Relaxed surfaces of Y2LaIn3O9 (P63)

Miller indices refer to the conventional cell with roughly a = 6.4 Å, c = 12.3 Å. A slab's termination, or an adsorbate's site, needn't be the most stable one. Unless it was free, the lattice is the bulk crystal's, which may come from another functional.

A (11-20) slab (18 In, 6 La, 54 O and 12 Y atoms), relaxed in r2SCAN:
90
Lattice="11.0637 0 0 0 12.3338 0 0 0 24.5524" pbc="T T F"
O 0.113 1.93 7.9
O 3.702 10.387 7.989
O 7.145 2.067 8.079
O 10.924 10.27 8.147
O 7.5 10.389 8.133
O 3.791 2.057 8.181
In 11.05 12.268 8.247
In 3.724 0.05 8.258
In 7.359 0.061 8.274
La 9.244 2.915 9.05
La 1.872 9.13 9.047
O 5.53 5.6 9.113
O 1.85 6.681 9.094
O 9.218 6.674 9.101
Y 1.821 2.734 9.179
Y 5.516 3.286 9.156
Y 9.177 9.112 9.161
Y 5.541 9.688 9.219
O 1.852 0.199 9.28
O 9.22 0.352 9.26
O 5.54 12.057 9.329
O 0.098 4.087 9.903
In 3.693 6.178 9.94
In 0.009 6.227 9.981
In 7.356 6.199 9.953
O 7.163 8.348 9.959
O 3.458 4.036 10.088
O 3.961 8.324 10.064
O 7.53 4.066 10.241
O 11.015 8.375 10.351
O 5.618 2.136 11.056
O 9.156 10.286 11.093
O 2.002 10.245 11.209
O 1.602 2.085 11.286
O 9.368 2.135 11.348
In 9.249 0.036 11.371
In 5.53 0.052 11.424
O 5.426 10.3 11.403
In 1.849 12.322 11.407
O 11.059 5.782 12.146
O 3.663 6.421 12.142
O 7.382 6.524 12.138
Y 7.404 2.906 12.286
La 3.679 2.983 12.276
Y 11.045 3.361 12.277
Y 3.66 9.073 12.266
La 7.385 9.149 12.277
Y 0.019 9.528 12.275
O 7.401 0.255 12.41
O 3.681 0.357 12.414
O 0.005 11.949 12.406
O 5.638 4.133 13.15
In 5.534 6.219 13.128
In 9.214 6.155 13.146
In 1.814 6.203 13.181
O 1.696 8.302 13.205
O 9.061 4.078 13.343
O 9.462 8.252 13.267
O 1.907 4.119 13.46
O 5.446 8.303 13.497
O 0.049 2.209 14.202
O 3.534 10.233 14.311
O 7.103 2.157 14.488
O 7.606 10.203 14.464
In 3.708 0.032 14.6
In 7.371 0.011 14.613
In 11.055 0.061 14.571
O 3.901 2.181 14.594
O 10.965 10.254 14.65
O 5.524 5.89 15.224
Y 5.523 3.521 15.334
O 9.212 6.366 15.272
O 1.843 6.519 15.292
Y 1.886 2.945 15.391
Y 9.243 8.901 15.373
Y 5.548 9.452 15.396
O 5.533 11.767 15.439
O 1.846 0.507 15.451
O 9.214 0.514 15.458
La 9.192 2.963 15.505
La 1.82 9.082 15.503
In 0.014 6.101 16.306
In 3.705 6.228 16.278
In 7.339 6.217 16.294
O 0.14 4.103 16.406
O 3.564 4.222 16.42
O 7.273 8.224 16.371
O 3.919 8.234 16.474
O 7.362 4.22 16.563
O 10.951 8.097 16.652

A (11-20) slab with OH added as an adsorbate (1 H, 18 In, 6 La, 55 O and 12 Y atoms, net moment 1 μB), relaxed in r2SCAN with the first 51 atoms held:
92
Lattice="11.0637 0 0 0 12.3338 0 0 0 24.5524" pbc="T T F"
O 0.113 1.93 6.65
O 3.702 10.387 6.739
O 7.145 2.067 6.829
O 3.791 2.057 6.931
O 10.924 10.27 6.897
O 7.5 10.389 6.883
In 3.724 0.05 7.008
In 7.359 0.061 7.024
In 11.05 12.268 6.997
La 9.244 2.915 7.8
O 1.85 6.681 7.844
La 1.872 9.13 7.797
Y 1.821 2.734 7.929
Y 5.516 3.286 7.906
O 5.53 5.6 7.863
O 9.218 6.674 7.851
Y 9.177 9.112 7.911
O 1.852 0.199 8.03
O 9.22 0.352 8.01
Y 5.541 9.688 7.969
O 5.54 12.057 8.079
O 0.098 4.087 8.653
In 0.009 6.227 8.731
In 3.693 6.178 8.69
In 7.356 6.199 8.703
O 7.163 8.348 8.709
O 3.458 4.036 8.838
O 3.961 8.324 8.814
O 7.53 4.066 8.991
O 11.015 8.375 9.101
O 5.618 2.136 9.806
O 9.156 10.286 9.843
O 1.602 2.085 10.036
O 2.002 10.245 9.959
In 9.249 0.036 10.121
O 9.368 2.135 10.098
In 5.53 0.052 10.174
O 5.426 10.3 10.153
In 1.849 12.322 10.157
O 11.059 5.782 10.896
O 3.663 6.421 10.892
O 7.382 6.524 10.888
Y 7.404 2.906 11.036
La 3.679 2.983 11.026
Y 11.045 3.361 11.027
Y 3.66 9.073 11.016
La 7.385 9.149 11.027
Y 0.019 9.528 11.025
O 7.401 0.255 11.16
O 3.681 0.357 11.164
O 0.005 11.949 11.156
O 5.636 4.118 11.865
In 5.534 6.221 11.872
In 1.83 6.198 11.985
In 9.202 6.151 11.953
O 9.465 8.244 12.024
O 1.696 8.295 11.965
O 9.082 4.065 12.104
O 1.891 4.111 12.211
O 5.442 8.324 12.231
O 0.056 2.183 12.967
O 3.505 10.276 13.035
O 7.094 2.144 13.218
O 7.622 10.237 13.185
In 3.698 0.045 13.332
In 11.021 0.039 13.327
O 3.895 2.167 13.333
In 7.367 0.019 13.351
O 10.964 10.262 13.404
O 5.526 5.881 13.916
Y 5.521 3.542 14.074
O 9.146 6.369 14.092
O 1.912 6.497 14.115
Y 9.218 8.874 14.142
Y 5.553 9.457 14.139
O 1.819 0.538 14.186
O 9.202 0.524 14.227
Y 1.914 3.008 14.172
O 5.519 11.772 14.17
La 9.157 2.994 14.29
La 1.834 9.043 14.274
In 0.009 6.11 15.031
O 0.128 4.105 15.142
O 3.566 4.203 15.119
O 7.264 8.289 15.095
O 7.376 4.184 15.245
In 3.858 6.242 15.212
In 7.179 6.242 15.23
O 3.906 8.326 15.187
O 10.954 8.106 15.396
O 5.51 6.27 16.681
H 5.491 7.147 17.079

A (11-20) slab with OH added as an adsorbate (1 H, 18 In, 6 La, 55 O and 12 Y atoms, net moment 1 μB), relaxed in r2SCAN with the first 51 atoms held:
92
Lattice="11.0637 0 0 0 12.3338 0 0 0 24.5524" pbc="T T F"
O 0.113 1.93 6.65
O 3.702 10.387 6.739
O 7.145 2.067 6.829
O 3.791 2.057 6.931
O 10.924 10.27 6.897
O 7.5 10.389 6.883
In 3.724 0.05 7.008
In 7.359 0.061 7.024
In 11.05 12.268 6.997
La 9.244 2.915 7.8
O 1.85 6.681 7.844
La 1.872 9.13 7.797
Y 1.821 2.734 7.929
Y 5.516 3.286 7.906
O 5.53 5.6 7.863
O 9.218 6.674 7.851
Y 9.177 9.112 7.911
O 1.852 0.199 8.03
O 9.22 0.352 8.01
Y 5.541 9.688 7.969
O 5.54 12.057 8.079
O 0.098 4.087 8.653
In 0.009 6.227 8.731
In 3.693 6.178 8.69
In 7.356 6.199 8.703
O 7.163 8.348 8.709
O 3.458 4.036 8.838
O 3.961 8.324 8.814
O 7.53 4.066 8.991
O 11.015 8.375 9.101
O 5.618 2.136 9.806
O 9.156 10.286 9.843
O 1.602 2.085 10.036
O 2.002 10.245 9.959
In 9.249 0.036 10.121
O 9.368 2.135 10.098
In 5.53 0.052 10.174
O 5.426 10.3 10.153
In 1.849 12.322 10.157
O 11.059 5.782 10.896
O 3.663 6.421 10.892
O 7.382 6.524 10.888
Y 7.404 2.906 11.036
La 3.679 2.983 11.026
Y 11.045 3.361 11.027
Y 3.66 9.073 11.016
La 7.385 9.149 11.027
Y 0.019 9.528 11.025
O 7.401 0.255 11.16
O 3.681 0.357 11.164
O 0.005 11.949 11.156
O 5.649 4.139 11.921
In 1.811 6.191 11.894
In 5.524 6.223 11.926
In 9.225 6.154 11.948
O 1.698 8.308 11.922
O 9.461 8.242 12.02
O 9.052 4.076 12.098
O 1.895 4.076 12.184
O 5.45 8.294 12.256
O 0.001 2.166 12.917
O 3.543 10.24 13.035
O 7.102 2.146 13.231
O 7.617 10.202 13.22
In 3.7 0.004 13.348
In 11.015 0.024 13.312
O 3.893 2.223 13.398
O 10.963 10.241 13.388
In 7.384 12.326 13.364
O 1.881 6.48 13.945
O 1.834 0.499 14.144
Y 1.778 2.878 14.097
Y 5.602 3.506 14.084
O 5.44 5.857 14.064
O 9.277 6.333 14.091
Y 9.27 8.853 14.14
O 9.204 0.523 14.231
La 1.833 9.039 14.231
Y 5.544 9.441 14.156
O 5.526 11.793 14.184
La 9.207 2.993 14.267
In 7.356 6.21 15.029
O 3.543 4.026 15.124
O 0.141 4.052 15.108
In 3.599 6.224 15.138
O 7.274 8.212 15.109
In 0.222 6.086 15.243
O 3.932 8.271 15.188
O 7.364 4.211 15.323
O 10.986 8.113 15.388
O 2.038 6.048 16.63
H 2.074 6.729 17.309

A (11-20) slab with OH added as an adsorbate (1 H, 18 In, 6 La, 55 O and 12 Y atoms, net moment 1 μB), relaxed in r2SCAN with the first 51 atoms held:
92
Lattice="11.0637 0 0 0 12.3338 0 0 0 24.5524" pbc="T T F"
O 0.113 1.93 6.65
O 3.702 10.387 6.739
O 7.145 2.067 6.829
O 3.791 2.057 6.931
O 10.924 10.27 6.897
O 7.5 10.389 6.883
In 3.724 0.05 7.008
In 7.359 0.061 7.024
In 11.05 12.268 6.997
La 9.244 2.915 7.8
O 1.85 6.681 7.844
La 1.872 9.13 7.797
Y 1.821 2.734 7.929
Y 5.516 3.286 7.906
O 5.53 5.6 7.863
O 9.218 6.674 7.851
Y 9.177 9.112 7.911
O 1.852 0.199 8.03
O 9.22 0.352 8.01
Y 5.541 9.688 7.969
O 5.54 12.057 8.079
O 0.098 4.087 8.653
In 0.009 6.227 8.731
In 3.693 6.178 8.69
In 7.356 6.199 8.703
O 7.163 8.348 8.709
O 3.458 4.036 8.838
O 3.961 8.324 8.814
O 7.53 4.066 8.991
O 11.015 8.375 9.101
O 5.618 2.136 9.806
O 9.156 10.286 9.843
O 1.602 2.085 10.036
O 2.002 10.245 9.959
In 9.249 0.036 10.121
O 9.368 2.135 10.098
In 5.53 0.052 10.174
O 5.426 10.3 10.153
In 1.849 12.322 10.157
O 11.059 5.782 10.896
O 3.663 6.421 10.892
O 7.382 6.524 10.888
Y 7.404 2.906 11.036
La 3.679 2.983 11.026
Y 11.045 3.361 11.027
Y 3.66 9.073 11.016
La 7.385 9.149 11.027
Y 0.019 9.528 11.025
O 7.401 0.255 11.16
O 3.681 0.357 11.164
O 0.005 11.949 11.156
O 5.619 4.116 11.92
In 9.215 6.149 11.896
In 1.809 6.237 11.935
In 5.533 6.213 11.876
O 9.453 8.242 11.991
O 1.7 8.333 11.976
O 9.077 4.061 12.12
O 1.918 4.161 12.185
O 5.459 8.287 12.247
O 0.159 2.163 12.941
O 3.63 10.221 13.001
O 7.078 2.151 13.242
O 7.592 10.202 13.204
In 3.817 0.022 13.317
O 10.878 10.246 13.344
In 7.378 0.007 13.356
In 11.049 0.063 13.355
O 3.785 2.138 13.443
O 5.523 5.892 13.974
O 9.197 6.424 14.015
Y 5.513 3.515 14.104
O 1.842 6.525 14.052
Y 9.225 8.911 14.101
Y 5.562 9.446 14.149
O 9.2 0.52 14.194
Y 1.856 3.168 14.232
La 1.811 9.22 14.247
O 5.574 11.772 14.247
O 1.928 11.93 14.161
La 9.22 2.934 14.282
In 7.34 6.215 15.039
In 3.714 6.303 15.023
O 0.061 4.225 15.145
In 11.058 6.215 15.06
O 7.256 8.221 15.141
O 3.59 4.296 15.21
O 3.898 8.301 15.229
O 7.365 4.209 15.288
O 1.063 1.315 15.357
O 10.959 8.197 15.404
H 1.386 0.831 16.122

A (11-20) slab with OH added as an adsorbate (1 H, 18 In, 6 La, 55 O and 12 Y atoms, net moment 1 μB), relaxed in r2SCAN with the first 51 atoms held:
92
Lattice="11.0637 0 0 0 12.3338 0 0 0 24.5524" pbc="T T F"
O 0.113 1.93 6.65
O 3.702 10.387 6.739
O 7.145 2.067 6.829
O 3.791 2.057 6.931
O 10.924 10.27 6.897
O 7.5 10.389 6.883
In 3.724 0.05 7.008
In 7.359 0.061 7.024
In 11.05 12.268 6.997
La 9.244 2.915 7.8
O 1.85 6.681 7.844
La 1.872 9.13 7.797
Y 1.821 2.734 7.929
Y 5.516 3.286 7.906
O 5.53 5.6 7.863
O 9.218 6.674 7.851
Y 9.177 9.112 7.911
O 1.852 0.199 8.03
O 9.22 0.352 8.01
Y 5.541 9.688 7.969
O 5.54 12.057 8.079
O 0.098 4.087 8.653
In 0.009 6.227 8.731
In 3.693 6.178 8.69
In 7.356 6.199 8.703
O 7.163 8.348 8.709
O 3.458 4.036 8.838
O 3.961 8.324 8.814
O 7.53 4.066 8.991
O 11.015 8.375 9.101
O 5.618 2.136 9.806
O 9.156 10.286 9.843
O 1.602 2.085 10.036
O 2.002 10.245 9.959
In 9.249 0.036 10.121
O 9.368 2.135 10.098
In 5.53 0.052 10.174
O 5.426 10.3 10.153
In 1.849 12.322 10.157
O 11.059 5.782 10.896
O 3.663 6.421 10.892
O 7.382 6.524 10.888
Y 7.404 2.906 11.036
La 3.679 2.983 11.026
Y 11.045 3.361 11.027
Y 3.66 9.073 11.016
La 7.385 9.149 11.027
Y 0.019 9.528 11.025
O 7.401 0.255 11.16
O 3.681 0.357 11.164
O 0.005 11.949 11.156
O 5.627 4.127 11.901
In 1.809 6.239 11.935
In 5.533 6.221 11.876
In 9.216 6.158 11.895
O 1.689 8.321 11.964
O 9.466 8.25 12.017
O 9.076 4.072 12.101
O 1.906 4.145 12.201
O 5.462 8.296 12.251
O 0.079 2.198 12.967
O 3.572 10.24 12.97
O 7.107 2.178 13.232
O 7.627 10.216 13.205
In 10.929 0.048 13.286
In 3.702 0 13.425
In 7.363 0.024 13.353
O 3.869 2.161 13.389
O 10.944 10.28 13.403
O 5.529 5.874 13.969
O 9.209 6.36 14.025
O 1.706 0.646 14.128
Y 1.892 3.09 14.148
Y 5.52 3.513 14.086
O 1.849 6.494 14.053
Y 9.242 8.905 14.122
Y 5.541 9.483 14.142
O 9.173 0.555 14.246
O 5.566 11.784 14.186
La 9.175 3.002 14.275
La 1.857 9.174 14.312
In 3.718 6.249 15.02
In 7.332 6.229 15.042
In 0.015 6.146 15.062
O 7.273 8.233 15.116
O 0.122 4.14 15.167
O 3.577 4.244 15.192
O 3.944 8.239 15.209
O 7.355 4.227 15.321
O 2.758 11.33 15.334
O 10.954 8.133 15.409
H 2.527 11.882 16.086

A (11-20) slab (18 In, 6 La, 54 O and 12 Y atoms), relaxed in HSE06+D4 with the first 51 atoms held:
90
Lattice="11.0637 0 0 0 12.3338 0 0 0 24.5524" pbc="T T F"
O 0.113 1.93 6.65
O 3.702 10.387 6.739
O 7.145 2.067 6.829
O 3.791 2.057 6.931
O 10.924 10.27 6.897
O 7.5 10.389 6.883
In 3.724 0.05 7.008
In 7.359 0.061 7.024
In 11.05 12.268 6.997
La 9.244 2.915 7.8
O 1.85 6.681 7.844
La 1.872 9.13 7.797
Y 1.821 2.734 7.929
Y 5.516 3.286 7.906
O 5.53 5.6 7.863
O 9.218 6.674 7.851
Y 9.177 9.112 7.911
O 1.852 0.199 8.03
O 9.22 0.352 8.01
Y 5.541 9.688 7.969
O 5.54 12.057 8.079
O 0.098 4.087 8.653
In 0.009 6.227 8.731
In 3.693 6.178 8.69
In 7.356 6.199 8.703
O 7.163 8.348 8.709
O 3.458 4.036 8.838
O 3.961 8.324 8.814
O 7.53 4.066 8.991
O 11.015 8.375 9.101
O 5.618 2.136 9.806
O 9.156 10.286 9.843
O 1.602 2.085 10.036
O 2.002 10.245 9.959
In 9.249 0.036 10.121
O 9.368 2.135 10.098
In 5.53 0.052 10.174
O 5.426 10.3 10.153
In 1.849 12.322 10.157
O 11.059 5.782 10.896
O 3.663 6.421 10.892
O 7.382 6.524 10.888
Y 7.404 2.906 11.036
La 3.679 2.983 11.026
Y 11.045 3.361 11.027
Y 3.66 9.073 11.016
La 7.385 9.149 11.027
Y 0.019 9.528 11.025
O 7.401 0.255 11.16
O 3.681 0.357 11.164
O 0.005 11.949 11.156
In 5.534 6.217 11.847
O 5.633 4.134 11.873
In 1.815 6.2 11.898
In 9.215 6.157 11.865
O 1.696 8.298 11.93
O 9.458 8.254 11.99
O 9.061 4.08 12.072
O 1.911 4.121 12.18
O 5.448 8.3 12.218
O 0.05 2.215 12.931
O 3.53 10.229 13.039
O 7.102 2.162 13.213
O 7.606 10.203 13.185
In 3.706 0.031 13.324
In 7.37 0.011 13.335
In 11.057 0.061 13.297
O 3.9 2.186 13.318
O 10.97 10.252 13.376
O 5.524 5.889 13.927
Y 5.524 3.524 14.042
O 9.212 6.366 13.972
O 1.842 6.516 13.994
O 1.846 0.513 14.149
Y 1.885 2.953 14.098
Y 9.243 8.9 14.082
Y 5.544 9.449 14.102
O 5.532 11.763 14.133
O 9.214 0.521 14.152
La 9.191 2.962 14.205
La 1.818 9.06 14.2
In 0.01 6.099 14.989
In 3.705 6.227 14.961
In 7.341 6.216 14.973
O 0.133 4.112 15.099
O 3.566 4.234 15.116
O 7.274 8.213 15.061
O 3.914 8.223 15.164
O 7.366 4.231 15.25
O 10.95 8.084 15.341

A (11-20) slab with OH added as an adsorbate (1 H, 18 In, 6 La, 55 O and 12 Y atoms, net moment 1 μB), relaxed in HSE06+D4 with the first 51 atoms held:
92
Lattice="11.0637 0 0 0 12.3338 0 0 0 24.5524" pbc="T T F"
O 0.113 1.93 6.65
O 3.702 10.387 6.739
O 7.145 2.067 6.829
O 3.791 2.057 6.931
O 10.924 10.27 6.897
O 7.5 10.389 6.883
In 3.724 0.05 7.008
In 7.359 0.061 7.024
In 11.05 12.268 6.997
La 9.244 2.915 7.8
O 1.85 6.681 7.844
La 1.872 9.13 7.797
Y 1.821 2.734 7.929
Y 5.516 3.286 7.906
O 5.53 5.6 7.863
O 9.218 6.674 7.851
Y 9.177 9.112 7.911
O 1.852 0.199 8.03
O 9.22 0.352 8.01
Y 5.541 9.688 7.969
O 5.54 12.057 8.079
O 0.098 4.087 8.653
In 0.009 6.227 8.731
In 3.693 6.178 8.69
In 7.356 6.199 8.703
O 7.163 8.348 8.709
O 3.458 4.036 8.838
O 3.961 8.324 8.814
O 7.53 4.066 8.991
O 11.015 8.375 9.101
O 5.618 2.136 9.806
O 9.156 10.286 9.843
O 1.602 2.085 10.036
O 2.002 10.245 9.959
In 9.249 0.036 10.121
O 9.368 2.135 10.098
In 5.53 0.052 10.174
O 5.426 10.3 10.153
In 1.849 12.322 10.157
O 11.059 5.782 10.896
O 3.663 6.421 10.892
O 7.382 6.524 10.888
Y 7.404 2.906 11.036
La 3.679 2.983 11.026
Y 11.045 3.361 11.027
Y 3.66 9.073 11.016
La 7.385 9.149 11.027
Y 0.019 9.528 11.025
O 7.401 0.255 11.16
O 3.681 0.357 11.164
O 0.005 11.949 11.156
O 5.629 4.123 11.837
In 5.532 6.227 11.844
In 9.202 6.144 11.921
In 1.829 6.205 11.947
O 1.696 8.289 11.937
O 9.461 8.239 11.997
O 9.127 4.036 12.111
O 1.89 4.126 12.181
O 5.432 8.333 12.212
O 0.206 2.092 12.967
O 3.451 10.315 13.029
O 7.09 2.165 13.189
O 7.622 10.245 13.155
In 7.343 0.028 13.333
In 3.716 0.064 13.285
O 3.879 2.174 13.332
In 10.924 12.306 13.293
O 10.954 10.238 13.387
O 5.528 5.88 13.871
Y 5.527 3.556 14.036
O 9.133 6.358 14.039
O 1.713 0.651 14.101
O 1.9 6.471 14.071
Y 9.197 8.857 14.102
Y 5.549 9.474 14.103
O 5.511 11.787 14.142
O 9.17 0.566 14.177
Y 1.948 3.136 14.162
La 1.83 8.993 14.219
La 9.123 3.012 14.284
In 11.052 6.12 14.975
O 7.253 8.281 15.031
O 0.102 4.124 15.079
O 3.593 4.243 15.102
O 3.902 8.329 15.126
O 7.376 4.187 15.196
In 7.173 6.241 15.175
In 3.887 6.268 15.171
O 10.933 8.096 15.348
O 5.532 6.286 16.636
H 5.525 7.158 17.038
